Relaxed structures from a DFT study of these cases:
- (cyclopentadienyl)tris(dimethylamido)hafnium adsorbed on a full inhibitor layer of 1,2,4-triazole (bound by triazole → C2H3N3*; 3.8 per nm²) on bare Ru(0001)
- the reaction HfCp(NMe2)3 → C11H22HfN3* + H* (by C-H scission; HfCp(NMe2)3 = (cyclopentadienyl)tris(dimethylamido)hafnium) at a full inhibitor layer of 1,2,4-triazole (bound by triazole → C2H3N3*; 3.8 per nm²) on bare Ru(0001)
- the reaction [C2H2N3]H* + HfCp(NMe2)3 → [C2H2N3]Hf(C5H5)(NMe2)2* + HNMe2 (HfCp(NMe2)3 = (cyclopentadienyl)tris(dimethylamido)hafnium) at a full inhibitor layer of 1,2,4-triazole (bound by triazole → C2H3N3*; 3.8 per nm²) on bare Ru(0001)
- the reaction HfCp(NMe2)3 → Hf(C5H5)(NMe2)2* + NMe2* (HfCp(NMe2)3 = (cyclopentadienyl)tris(dimethylamido)hafnium) at a full inhibitor layer of 1,2,4-triazole (bound by triazole → C2H3N3*; 3.8 per nm²) on bare Ru(0001)
- (cyclopentadienyl)tris(dimethylamido)hafnium adsorbed on a full inhibitor layer of 1,2,4-triazole (bound by triazole → C2H3N3*; 3.8 per nm²), less one molecule per cell, on bare Ru(0001)
- the reaction [C2H2N3]H* + HfCp(NMe2)3 → [C2H2N3]Hf(C5H5)(NMe2)2* + HNMe2 (HfCp(NMe2)3 = (cyclopentadienyl)tris(dimethylamido)hafnium) at a full inhibitor layer of 1,2,4-triazole (bound by triazole → C2H3N3*; 3.8 per nm²), less one molecule per cell, on bare Ru(0001)
- the reaction HfCp(NMe2)3 → C11H22HfN3* + H* (by C-H scission; HfCp(NMe2)3 = (cyclopentadienyl)tris(dimethylamido)hafnium) at a full inhibitor layer of 1,2,4-triazole (bound by triazole → C2H3N3*; 3.8 per nm²), less one molecule per cell, on bare Ru(0001)
- the reaction HfCp(NMe2)3 → Hf(C5H5)(NMe2)2* + NMe2* (HfCp(NMe2)3 = (cyclopentadienyl)tris(dimethylamido)hafnium) at a full inhibitor layer of 1,2,4-triazole (bound by triazole → C2H3N3*; 3.8 per nm²), less one molecule per cell, on bare Ru(0001)

They can include metastable forms and reference structures, such as a clean host or a free molecule. Learned potentials proposed many of the starting structures, and made any amorphous part.

A slab (C21H34HfN20Ru100), relaxed in r2SCAN+rVV10 with the first 50 atoms held:
176
Lattice="13.485 0 0 -6.7425 11.6784 0 0 0 30" pbc="T T F"
Ru 0 1.557 6
Ru 2.697 1.557 6
Ru 5.394 1.557 6
Ru 8.091 1.557 6
Ru 10.788 1.557 6
Ru -1.349 3.893 6
Ru 1.348 3.893 6
Ru 4.045 3.893 6
Ru 6.742 3.893 6
Ru 9.439 3.893 6
Ru -2.697 6.229 6
Ru 0 6.229 6
Ru 2.697 6.229 6
Ru 5.394 6.229 6
Ru 8.091 6.229 6
Ru -4.046 8.564 6
Ru -1.349 8.564 6
Ru 1.348 8.564 6
Ru 4.045 8.564 6
Ru 6.742 8.564 6
Ru -5.394 10.9 6
Ru -2.697 10.9 6
Ru 0 10.9 6
Ru 2.697 10.9 6
Ru 5.394 10.9 6
Ru 1.348 0.779 8.126
Ru 4.045 0.779 8.126
Ru 6.742 0.779 8.126
Ru 9.439 0.779 8.126
Ru 12.136 0.779 8.126
Ru 0 3.114 8.126
Ru 2.697 3.114 8.126
Ru 5.394 3.114 8.126
Ru 8.091 3.114 8.126
Ru 10.788 3.114 8.126
Ru -1.349 5.45 8.126
Ru 1.348 5.45 8.126
Ru 4.045 5.45 8.126
Ru 6.742 5.45 8.126
Ru 9.439 5.45 8.126
Ru -2.697 7.786 8.126
Ru 0 7.786 8.126
Ru 2.697 7.786 8.126
Ru 5.394 7.786 8.126
Ru 8.091 7.786 8.126
Ru -4.046 10.121 8.126
Ru -1.349 10.121 8.126
Ru 1.348 10.121 8.126
Ru 4.045 10.121 8.126
Ru 6.742 10.121 8.126
Ru 5.386 1.536 10.245
Ru 8.078 1.546 10.223
Ru -0.01 1.555 10.234
Ru -1.36 3.871 10.25
Ru 1.344 3.898 10.228
Ru 4.035 3.902 10.234
Ru 6.74 3.899 10.238
Ru 0.009 6.241 10.233
Ru 5.39 6.244 10.238
Ru -1.36 8.572 10.246
Ru -2.691 10.896 10.248
Ru -0.01 10.883 10.242
Ru 5.387 10.9 10.245
Ru 2.693 1.551 10.252
Ru 10.755 1.559 10.251
Ru 9.454 3.892 10.256
Ru -2.683 6.228 10.263
Ru 8.096 6.24 10.253
Ru 2.72 6.252 10.252
Ru -4.045 8.56 10.256
Ru 1.379 8.553 10.254
Ru 4.06 8.559 10.258
Ru 6.735 8.568 10.273
Ru -5.382 10.884 10.262
Ru 2.691 10.914 10.269
Ru 6.75 5.47 12.249
Ru 1.321 0.737 12.275
Ru 6.682 0.763 12.324
Ru 12.086 0.826 12.289
Ru 0.013 3.124 12.308
Ru 2.672 3.116 12.254
Ru 5.399 3.113 12.254
Ru 8.063 3.165 12.299
Ru -1.287 5.422 12.29
Ru 1.335 5.42 12.276
Ru 9.461 5.456 12.277
Ru 8.101 7.737 12.345
Ru -2.642 7.806 12.334
Ru -0.002 7.819 12.269
Ru 1.328 10.112 12.278
Ru 4.021 10.148 12.32
Ru -1.314 10.165 12.286
Ru 6.76 10.187 12.312
Ru 3.998 0.807 12.381
Ru 9.357 0.817 12.364
Ru 10.761 3.153 12.392
Ru 4.099 5.413 12.352
Ru 2.647 7.753 12.4
Ru 5.373 7.844 12.397
Ru -4.053 10.102 12.352
N 7.74 1.693 13.745
N 0.434 4.565 13.873
N 5.994 3.274 14.244
N -6.224 11.248 14.216
N 12.192 0.966 14.332
N 2.187 3.002 14.256
N 4.714 5.205 14.348
N 9.452 5.396 14.334
N 2.313 7.562 14.326
N -0.006 7.806 14.317
N -2.278 8.086 14.346
N 5.34 8.121 14.339
N 3.571 1.164 14.413
C 7.317 2.816 14.382
N 10.726 3.425 14.364
N 8.035 7.208 14.36
N -4.213 10.044 14.358
N 3.957 10.004 14.375
C 0.942 3.541 14.542
H 9.609 0.046 14.572
H 11.625 1.648 14.846
C 13.123 0.312 14.934
C 5.583 4.38 14.886
H 4.512 6.031 14.91
H 7.322 7.699 14.902
H -3.059 8.513 14.857
C -5.205 10.588 14.921
C 2.743 2.007 14.968
C 10.151 4.384 14.977
C 8.684 6.264 14.993
C 1.213 7.664 14.957
C -1.141 8.006 14.986
C 4.658 8.991 14.981
H 3.914 0.458 15.055
C 3.135 10.795 15.127
H 7.916 3.223 15.199
H -1.14 10.842 15.242
H 0.405 3.141 15.409
H 0.346 11.671 15.677
H 6.011 4.605 15.868
H 13.248 0.365 16.021
H 2.477 1.902 16.024
H -5.322 10.587 16.017
H 10.166 4.446 16.075
H 8.581 6.158 16.078
H 1.178 7.643 16.056
H -1.088 8.155 16.066
H 4.619 8.993 16.077
C -0.616 11.341 16.08
H 5.561 0.574 16.347
N 2.683 10.591 16.295
H 9.75 1.552 16.942
H -2.397 9.672 16.973
N -0.449 10.451 17.213
H 8.603 2.825 17.394
C 9.173 1.959 17.775
C -1.727 10.068 17.755
Hf 1.492 10.634 17.878
H 2.879 7.808 18.141
H -2.257 10.928 18.202
N 8.292 0.959 18.329
H 9.879 2.356 18.525
H -1.62 9.306 18.528
H 0.271 7.777 18.766
C 2.383 8.466 18.839
H 6.854 2.364 18.982
C 1.009 8.462 19.159
C 7.454 1.522 19.363
C 2.988 9.537 19.542
H 4.03 9.82 19.493
H 6.754 0.777 19.752
C 0.766 9.512 20.081
H 8.04 1.906 20.216
C 1.988 10.173 20.319
H -0.19 9.768 20.514
H 2.135 11.028 20.962

A slab (C21H38HfN18Ru100), relaxed in r2SCAN+rVV10 with the first 50 atoms held:
178
Lattice="13.485 0 0 -6.7425 11.6784 0 0 0 27.5" pbc="T T F"
Ru 0 1.557 6
Ru 2.697 1.557 6
Ru 5.394 1.557 6
Ru 8.091 1.557 6
Ru 10.788 1.557 6
Ru -1.349 3.893 6
Ru 1.348 3.893 6
Ru 4.045 3.893 6
Ru 6.742 3.893 6
Ru 9.439 3.893 6
Ru -2.697 6.229 6
Ru 0 6.229 6
Ru 2.697 6.229 6
Ru 5.394 6.229 6
Ru 8.091 6.229 6
Ru -4.046 8.564 6
Ru -1.349 8.564 6
Ru 1.348 8.564 6
Ru 4.045 8.564 6
Ru 6.742 8.564 6
Ru -5.394 10.9 6
Ru -2.697 10.9 6
Ru 0 10.9 6
Ru 2.697 10.9 6
Ru 5.394 10.9 6
Ru 1.348 0.779 8.126
Ru 4.045 0.779 8.126
Ru 6.742 0.779 8.126
Ru 9.439 0.779 8.126
Ru 12.136 0.779 8.126
Ru 0 3.114 8.126
Ru 2.697 3.114 8.126
Ru 5.394 3.114 8.126
Ru 8.091 3.114 8.126
Ru 10.788 3.114 8.126
Ru -1.349 5.45 8.126
Ru 1.348 5.45 8.126
Ru 4.045 5.45 8.126
Ru 6.742 5.45 8.126
Ru 9.439 5.45 8.126
Ru -2.697 7.786 8.126
Ru 0 7.786 8.126
Ru 2.697 7.786 8.126
Ru 5.394 7.786 8.126
Ru 8.091 7.786 8.126
Ru -4.046 10.121 8.126
Ru -1.349 10.121 8.126
Ru 1.348 10.121 8.126
Ru 4.045 10.121 8.126
Ru 6.742 10.121 8.126
Ru 0.001 1.558 10.239
Ru 10.775 1.571 10.237
Ru -1.359 3.876 10.25
Ru 4.023 3.901 10.241
Ru 6.731 3.893 10.243
Ru -2.69 6.233 10.236
Ru 0.003 6.227 10.244
Ru 5.389 6.238 10.238
Ru 8.093 6.243 10.246
Ru 4.051 8.535 10.241
Ru -4.048 8.561 10.249
Ru -1.359 8.568 10.244
Ru -2.699 10.902 10.238
Ru -0.004 10.899 10.248
Ru 2.683 10.908 10.244
Ru 5.402 10.902 10.229
Ru 2.692 1.564 10.253
Ru 5.391 1.552 10.254
Ru 8.075 1.552 10.257
Ru 1.339 3.888 10.263
Ru 9.452 3.89 10.259
Ru 2.698 6.249 10.257
Ru 1.364 8.566 10.273
Ru 6.738 8.569 10.272
Ru -5.384 10.895 10.26
Ru 9.413 0.73 12.317
Ru 1.349 0.765 12.333
Ru 4.017 0.771 12.285
Ru 12.1 0.822 12.277
Ru 0.017 3.122 12.29
Ru 2.644 3.103 12.283
Ru 5.347 3.13 12.277
Ru 8.079 3.135 12.266
Ru -1.311 5.417 12.27
Ru 1.333 5.415 12.281
Ru 4.047 5.428 12.335
Ru 9.452 5.449 12.271
Ru 6.754 5.451 12.252
Ru 8.095 7.735 12.339
Ru -2.648 7.801 12.331
Ru -0.013 7.782 12.274
Ru -4.044 10.116 12.348
Ru 4.043 10.097 12.254
Ru -1.348 10.152 12.274
Ru 1.352 10.18 12.333
Ru 6.766 10.192 12.314
Ru 6.661 0.849 12.388
Ru 10.745 3.136 12.378
Ru 2.631 7.762 12.409
Ru 5.375 7.837 12.39
N 2.104 11.346 14.129
N -6.144 11.373 14.186
N 12.205 0.998 14.315
N 6.723 1.306 14.339
N 5.436 3.264 14.334
N 9.286 5.288 14.316
N 7.926 7.144 14.325
N 2.28 7.47 14.344
N -0.047 7.721 14.326
N 3.931 9.982 14.304
N 10.495 3.276 14.357
N 4.253 5.233 14.377
N -2.317 8.04 14.353
N 5.409 8.187 14.362
N -4.17 10.113 14.35
H 8.096 0.174 14.634
H 11.598 1.644 14.83
H 7.159 7.616 14.823
C 13.186 0.416 14.913
H 3.871 6.002 14.929
H -3.091 8.471 14.867
C 2.943 10.625 14.875
C -5.137 10.706 14.907
C 6.204 2.296 14.955
C 9.854 4.201 14.957
C 4.916 4.301 15.003
C 8.485 6.144 14.954
C 1.166 7.53 14.964
C -1.184 7.936 14.992
C 4.72 9.06 14.975
H 1.618 3.845 15.103
H -1.001 3.974 15.549
H 2.911 2.27 15.648
H -0.14 0.526 15.987
H 3.427 0.618 15.972
H 6.351 2.424 16.037
C 1.158 4.234 16.002
H 8.275 5.977 16.016
H 2.783 10.543 15.954
H -5.254 10.743 16
H 9.721 4.189 16.05
H 5.054 4.344 16.087
H 1.116 7.412 16.056
H -1.145 8.055 16.078
H 4.702 9.125 16.072
C -0.231 4.319 16.227
C 3.241 1.596 16.438
H 4.213 1.954 16.812
H 10.617 1.382 16.884
C 1.825 4.779 17.127
H 11.001 3.052 17.311
H 2.895 4.852 17.258
N 2.278 1.508 17.521
C -0.43 4.918 17.496
H 5.335 11.269 17.63
C 11.058 2.025 17.664
N 12.425 1.658 17.957
Hf 0.693 2.726 18.02
H -1.382 5.112 17.971
H -4.013 11.164 17.987
C 0.842 5.212 18.051
C 12.482 0.275 18.395
C 2.723 0.483 18.454
H 10.418 1.929 18.555
H -6.719 11.641 18.603
H 3.753 0.679 18.792
H 1.027 5.664 19.014
H 11.893 0.116 19.311
H 2.086 0.448 19.34
H 2.962 3.208 19.832
N 0.924 2.739 20.048
H -1.048 2.344 20.624
C 2.19 3.165 20.607
C -0.103 2.672 21.061
H 2.126 4.162 21.073
H 2.542 2.468 21.382
H -0.272 3.648 21.544
H 0.169 1.965 21.86

A slab (C21H38HfN18Ru100), relaxed in r2SCAN+rVV10 with the first 50 atoms held:
178
Lattice="13.485 0 0 -6.7425 11.6784 0 0 0 27.5" pbc="T T F"
Ru 0 1.557 6
Ru 2.697 1.557 6
Ru 5.394 1.557 6
Ru 8.091 1.557 6
Ru 10.788 1.557 6
Ru -1.349 3.893 6
Ru 1.348 3.893 6
Ru 4.045 3.893 6
Ru 6.742 3.893 6
Ru 9.439 3.893 6
Ru -2.697 6.229 6
Ru 0 6.229 6
Ru 2.697 6.229 6
Ru 5.394 6.229 6
Ru 8.091 6.229 6
Ru -4.046 8.564 6
Ru -1.349 8.564 6
Ru 1.348 8.564 6
Ru 4.045 8.564 6
Ru 6.742 8.564 6
Ru -5.394 10.9 6
Ru -2.697 10.9 6
Ru 0 10.9 6
Ru 2.697 10.9 6
Ru 5.394 10.9 6
Ru 1.348 0.779 8.126
Ru 4.045 0.779 8.126
Ru 6.742 0.779 8.126
Ru 9.439 0.779 8.126
Ru 12.136 0.779 8.126
Ru 0 3.114 8.126
Ru 2.697 3.114 8.126
Ru 5.394 3.114 8.126
Ru 8.091 3.114 8.126
Ru 10.788 3.114 8.126
Ru -1.349 5.45 8.126
Ru 1.348 5.45 8.126
Ru 4.045 5.45 8.126
Ru 6.742 5.45 8.126
Ru 9.439 5.45 8.126
Ru -2.697 7.786 8.126
Ru 0 7.786 8.126
Ru 2.697 7.786 8.126
Ru 5.394 7.786 8.126
Ru 8.091 7.786 8.126
Ru -4.046 10.121 8.126
Ru -1.349 10.121 8.126
Ru 1.348 10.121 8.126
Ru 4.045 10.121 8.126
Ru 6.742 10.121 8.126
Ru 0.003 1.557 10.241
Ru 10.766 1.557 10.236
Ru -1.336 3.894 10.215
Ru 4.022 3.898 10.241
Ru 6.715 3.9 10.239
Ru 9.451 3.897 10.219
Ru -2.687 6.231 10.24
Ru 0.002 6.228 10.239
Ru 5.384 6.242 10.248
Ru 4.048 8.546 10.242
Ru -4.049 8.559 10.249
Ru -1.362 8.563 10.244
Ru -2.704 10.9 10.234
Ru 5.393 10.903 10.236
Ru 8.083 1.538 10.261
Ru 2.685 1.558 10.258
Ru 5.399 1.555 10.254
Ru 1.341 3.884 10.259
Ru 2.697 6.248 10.257
Ru 8.102 6.235 10.252
Ru 1.365 8.566 10.267
Ru 6.741 8.564 10.273
Ru -5.388 10.894 10.258
Ru 0.001 10.9 10.251
Ru 2.679 10.925 10.261
Ru 1.329 0.756 12.34
Ru 4.007 0.772 12.277
Ru 12.116 0.803 12.296
Ru -0.018 3.121 12.282
Ru 2.64 3.1 12.282
Ru 5.336 3.117 12.277
Ru 8.075 3.146 12.265
Ru 10.779 3.099 12.283
Ru -1.329 5.399 12.269
Ru 1.327 5.41 12.278
Ru 4.035 5.415 12.341
Ru 9.463 5.41 12.29
Ru 6.755 5.469 12.272
Ru 8.096 7.716 12.347
Ru -2.657 7.784 12.333
Ru -0.018 7.784 12.269
Ru -4.05 10.102 12.339
Ru -1.361 10.133 12.266
Ru 4.023 10.117 12.283
Ru 1.337 10.181 12.315
Ru 6.761 10.174 12.31
Ru 6.622 0.814 12.386
Ru 2.629 7.754 12.403
Ru 5.353 7.852 12.373
Ru 9.387 0.776 12.54
N 9.569 2.598 13.775
N 7.663 6.8 14.216
N 1.95 11.188 14.171
N -6.132 11.339 14.196
N 5.229 3.09 14.336
N 8.939 4.85 14.26
N 2.272 7.466 14.339
N -0.054 7.738 14.321
N 3.875 9.953 14.33
N -4.166 10.06 14.337
N 12.197 0.928 14.363
N 6.332 1.012 14.361
C 8.731 3.465 14.373
N 4.182 5.141 14.384
N -2.332 7.987 14.359
N 5.376 8.175 14.359
H 6.862 7.285 14.675
H 1.162 11.602 14.689
C 7.984 5.649 14.769
C 13.175 0.319 14.943
H 3.801 5.902 14.948
H -3.116 8.378 14.884
C 2.83 10.492 14.907
C -5.136 10.639 14.9
H 11.569 1.44 14.974
C 5.766 1.98 14.973
H 0.543 4.092 15
C 4.702 4.122 15.013
C 1.159 7.571 14.956
C -1.195 7.915 14.993
C 4.689 9.035 14.987
H 8.023 3.112 15.126
H -2.1 4.192 15.286
H 7.429 5.309 15.651
H 2.065 2.832 15.839
C 0.023 4.484 15.866
H -0.177 0.354 16.026
C -1.379 4.541 16.015
H 2.638 10.332 15.97
H -5.272 10.62 15.992
H 2.54 1.154 16.087
H 5.689 1.986 16.072
H 4.713 4.09 16.106
H 1.112 7.522 16.053
H -1.156 8.017 16.081
H 4.682 9.093 16.086
H 9.666 1.439 16.313
C 2.317 2.099 16.604
H 9.878 3.107 16.86
C 0.613 5.057 17.02
H 3.254 2.415 17.091
H 4.499 11.385 17.146
C 9.992 2.065 17.159
H 1.674 5.154 17.204
C -1.662 5.142 17.264
N 11.356 1.786 17.552
N 1.258 1.947 17.585
H -2.645 5.32 17.678
Hf -0.497 2.993 17.869
C -0.429 5.473 17.884
C 11.479 0.401 17.968
H 9.292 1.871 17.988
H -4.975 11.623 18.085
H 12.494 0.172 18.306
C 1.653 0.935 18.554
H 10.795 0.168 18.799
H -0.31 5.939 18.852
H 2.626 1.182 19.007
H 0.923 0.852 19.36
N -0.547 2.994 19.909
H 1.44 3.676 19.992
H 10.96 2.373 20.196
C 0.58 3.518 20.65
C 11.797 2.775 20.769
H 0.347 4.479 21.138
H -2.023 3.705 21.255
H 0.898 2.823 21.443
H 12.034 2.063 21.574

A slab (C10H15N15Ru100), relaxed in r2SCAN+rVV10 with the first 50 atoms held:
140
Lattice="13.485 0 0 -6.7425 11.6784 0 0 0 25" pbc="T T F"
Ru 0 1.557 6
Ru 2.697 1.557 6
Ru 5.394 1.557 6
Ru 8.091 1.557 6
Ru 10.788 1.557 6
Ru -1.349 3.893 6
Ru 1.348 3.893 6
Ru 4.045 3.893 6
Ru 6.742 3.893 6
Ru 9.439 3.893 6
Ru -2.697 6.229 6
Ru 0 6.229 6
Ru 2.697 6.229 6
Ru 5.394 6.229 6
Ru 8.091 6.229 6
Ru -4.046 8.564 6
Ru -1.349 8.564 6
Ru 1.348 8.564 6
Ru 4.045 8.564 6
Ru 6.742 8.564 6
Ru -5.394 10.9 6
Ru -2.697 10.9 6
Ru 0 10.9 6
Ru 2.697 10.9 6
Ru 5.394 10.9 6
Ru 1.348 0.779 8.126
Ru 4.045 0.779 8.126
Ru 6.742 0.779 8.126
Ru 9.439 0.779 8.126
Ru 12.136 0.779 8.126
Ru 0 3.114 8.126
Ru 2.697 3.114 8.126
Ru 5.394 3.114 8.126
Ru 8.091 3.114 8.126
Ru 10.788 3.114 8.126
Ru -1.349 5.45 8.126
Ru 1.348 5.45 8.126
Ru 4.045 5.45 8.126
Ru 6.742 5.45 8.126
Ru 9.439 5.45 8.126
Ru -2.697 7.786 8.126
Ru 0 7.786 8.126
Ru 2.697 7.786 8.126
Ru 5.394 7.786 8.126
Ru 8.091 7.786 8.126
Ru -4.046 10.121 8.126
Ru -1.349 10.121 8.126
Ru 1.348 10.121 8.126
Ru 4.045 10.121 8.126
Ru 6.742 10.121 8.126
Ru 0.003 1.559 10.24
Ru 10.767 1.557 10.237
Ru -1.336 3.894 10.216
Ru 4.024 3.898 10.241
Ru 6.717 3.899 10.242
Ru 9.451 3.897 10.221
Ru -2.687 6.232 10.238
Ru 0.003 6.23 10.239
Ru 5.385 6.241 10.247
Ru 4.047 8.545 10.242
Ru -1.364 8.563 10.245
Ru -2.706 10.898 10.236
Ru 5.393 10.902 10.235
Ru 8.083 1.539 10.264
Ru 2.685 1.558 10.256
Ru 5.398 1.555 10.254
Ru 1.34 3.884 10.261
Ru 2.698 6.248 10.256
Ru 8.102 6.235 10.251
Ru -4.049 8.559 10.25
Ru 1.365 8.567 10.267
Ru 6.741 8.564 10.276
Ru -5.388 10.895 10.259
Ru -0.001 10.9 10.251
Ru 2.679 10.924 10.26
Ru 1.321 0.757 12.341
Ru 4.008 0.771 12.275
Ru 12.116 0.802 12.29
Ru -0.018 3.126 12.286
Ru 2.64 3.1 12.28
Ru 5.338 3.115 12.276
Ru 8.079 3.144 12.269
Ru 10.776 3.101 12.283
Ru -1.329 5.397 12.267
Ru 1.325 5.41 12.279
Ru 4.038 5.414 12.339
Ru 9.465 5.411 12.289
Ru 6.755 5.467 12.273
Ru 8.095 7.715 12.348
Ru -2.658 7.788 12.333
Ru -0.018 7.784 12.269
Ru -4.055 10.108 12.342
Ru -1.36 10.131 12.267
Ru 4.021 10.113 12.281
Ru 1.337 10.179 12.315
Ru 6.76 10.167 12.309
Ru 6.625 0.814 12.382
Ru 2.628 7.751 12.404
Ru 5.351 7.849 12.373
Ru 9.388 0.775 12.53
N 9.589 2.6 13.794
N 7.667 6.799 14.216
N 1.951 11.185 14.169
N -6.113 11.402 14.217
N 5.227 3.082 14.333
N 8.946 4.852 14.257
N 2.269 7.428 14.339
N -0.057 7.717 14.323
N 3.872 9.949 14.327
N -4.154 10.114 14.342
N 12.176 0.924 14.352
N 6.34 1.01 14.359
C 8.768 3.468 14.404
N 4.166 5.124 14.381
N -2.327 8.035 14.354
N 5.382 8.18 14.359
H 6.866 7.283 14.676
H 1.165 11.607 14.686
C 7.993 5.649 14.771
H 11.482 1.39 14.924
H 3.756 5.872 14.942
H -3.099 8.465 14.87
C 2.837 10.503 14.907
C -5.102 10.721 14.916
C 13.152 0.33 14.952
C 5.769 1.975 14.97
C 4.676 4.101 15.01
C 1.154 7.511 14.955
C -1.192 7.938 14.989
C 4.697 9.042 14.985
H 8.073 3.121 15.172
H 7.446 5.313 15.658
H 13.229 0.306 16.042
H 2.663 10.367 15.978
H -5.2 10.741 16.012
H 5.694 1.983 16.068
H 4.656 4.053 16.102
H 1.104 7.413 16.051
H -1.152 8.067 16.074
H 4.698 9.108 16.083

A slab (C21H38HfN18Ru100), relaxed in r2SCAN+rVV10 with the first 50 atoms held:
178
Lattice="13.485 0 0 -6.7425 11.6784 0 0 0 27.5" pbc="T T F"
Ru 0 1.557 6
Ru 2.697 1.557 6
Ru 5.394 1.557 6
Ru 8.091 1.557 6
Ru 10.788 1.557 6
Ru -1.349 3.893 6
Ru 1.348 3.893 6
Ru 4.045 3.893 6
Ru 6.742 3.893 6
Ru 9.439 3.893 6
Ru -2.697 6.229 6
Ru 0 6.229 6
Ru 2.697 6.229 6
Ru 5.394 6.229 6
Ru 8.091 6.229 6
Ru -4.046 8.564 6
Ru -1.349 8.564 6
Ru 1.348 8.564 6
Ru 4.045 8.564 6
Ru 6.742 8.564 6
Ru -5.394 10.9 6
Ru -2.697 10.9 6
Ru 0 10.9 6
Ru 2.697 10.9 6
Ru 5.394 10.9 6
Ru 1.348 0.779 8.126
Ru 4.045 0.779 8.126
Ru 6.742 0.779 8.126
Ru 9.439 0.779 8.126
Ru 12.136 0.779 8.126
Ru 0 3.114 8.126
Ru 2.697 3.114 8.126
Ru 5.394 3.114 8.126
Ru 8.091 3.114 8.126
Ru 10.788 3.114 8.126
Ru -1.349 5.45 8.126
Ru 1.348 5.45 8.126
Ru 4.045 5.45 8.126
Ru 6.742 5.45 8.126
Ru 9.439 5.45 8.126
Ru -2.697 7.786 8.126
Ru 0 7.786 8.126
Ru 2.697 7.786 8.126
Ru 5.394 7.786 8.126
Ru 8.091 7.786 8.126
Ru -4.046 10.121 8.126
Ru -1.349 10.121 8.126
Ru 1.348 10.121 8.126
Ru 4.045 10.121 8.126
Ru 6.742 10.121 8.126
Ru 5.385 1.543 10.244
Ru 0.001 1.563 10.243
Ru 2.705 1.56 10.248
Ru 8.077 1.555 10.249
Ru 10.773 1.57 10.236
Ru -1.37 3.884 10.241
Ru 4.02 3.894 10.245
Ru 6.735 3.897 10.237
Ru -2.692 6.235 10.246
Ru 5.393 6.243 10.234
Ru 4.048 8.542 10.233
Ru -1.355 8.565 10.245
Ru -2.696 10.897 10.233
Ru 0.002 10.895 10.244
Ru 2.686 10.908 10.238
Ru 5.404 10.906 10.22
Ru 1.359 3.878 10.258
Ru 9.45 3.891 10.257
Ru 0.011 6.226 10.251
Ru 2.696 6.243 10.263
Ru 8.093 6.238 10.253
Ru -4.047 8.561 10.253
Ru 1.368 8.563 10.266
Ru 6.748 8.575 10.258
Ru -5.382 10.899 10.26
Ru 4.052 10.104 12.246
Ru 1.325 0.748 12.342
Ru 9.406 0.735 12.312
Ru 4.035 0.764 12.302
Ru 12.088 0.811 12.276
Ru -0.037 3.126 12.267
Ru 5.376 3.099 12.273
Ru 8.08 3.129 12.255
Ru -1.346 5.448 12.261
Ru 1.363 5.408 12.297
Ru 4.134 5.469 12.309
Ru 6.708 5.464 12.28
Ru 9.442 5.456 12.274
Ru 8.104 7.748 12.348
Ru -2.64 7.815 12.33
Ru -0.002 7.788 12.274
Ru -4.047 10.124 12.347
Ru -1.35 10.152 12.263
Ru 1.366 10.172 12.318
Ru 6.773 10.194 12.303
Ru 6.667 0.812 12.353
Ru 10.727 3.141 12.378
Ru 2.648 3.183 12.425
Ru 2.645 7.781 12.408
Ru 5.39 7.869 12.352
H 2.671 1.597 13.348
H -0.265 2.879 14.125
N 5.318 5.45 14.125
N 2.131 11.323 14.121
H 1.889 5.272 14.167
N -6.207 11.317 14.196
N 12.099 0.873 14.327
N 6.666 1.074 14.348
N 5.701 3.197 14.327
C 2.208 4.167 14.326
N 9.324 5.348 14.328
N -0.018 7.85 14.329
N -2.292 8.151 14.342
N 5.417 8.167 14.347
N 3.982 9.993 14.295
N 10.433 3.267 14.361
N 8.166 7.335 14.392
N 2.316 7.674 14.363
N -4.177 10.149 14.353
H -0.333 4.675 14.519
H 8.084 0.096 14.625
H 5.38 6.365 14.605
H 11.457 1.476 14.848
H 3.208 4.275 14.754
C 5.716 4.408 14.847
H -3.063 8.626 14.827
C 13.085 0.305 14.927
C -0.038 3.678 14.905
C 2.977 10.611 14.864
C -5.169 10.697 14.911
C 6.335 2.135 14.958
C 9.866 4.24 14.963
C 8.695 6.314 15.006
C 1.206 7.783 14.973
H 7.605 7.945 14.979
C -1.152 8.12 14.977
C 4.736 9.042 14.963
N 1.321 3.627 15.304
H 3.564 1.54 15.49
H -0.738 3.387 15.689
H 6.108 4.562 15.858
H 2.803 10.502 15.939
H 13.219 0.368 16.009
H 6.551 2.286 16.026
H -1.109 8.352 16.045
H -5.278 10.736 16.006
H 9.779 4.252 16.063
H 8.617 6.222 16.094
H 1.163 7.827 16.073
H 4.676 9.072 16.061
H -3.129 11.661 16.312
H 2.983 6.07 16.35
C 3.716 1.064 16.464
H 4.75 1.249 16.781
Hf 1.69 3.276 17.32
C 2.779 5.597 17.303
N 2.778 1.57 17.446
H 11.349 3.211 17.709
H 4.631 4.427 17.719
H 0.715 6.301 17.759
H -1.015 4.563 17.884
H 12.116 0.949 18.014
N -0.127 2.656 18.036
C 3.643 4.742 18.023
C 1.579 5.72 18.047
C -1.241 3.558 18.249
H 0.35 0.629 18.314
C -0.462 1.33 18.511
C 3.013 0.969 18.742
H -3.891 11.559 18.708
H 4.045 1.134 19.091
C 2.981 4.337 19.209
C 1.705 4.946 19.225
H -1.512 3.636 19.314
H 2.334 1.373 19.5
H -0.67 1.321 19.593
H 3.382 3.679 19.966
H 0.955 4.83 19.993
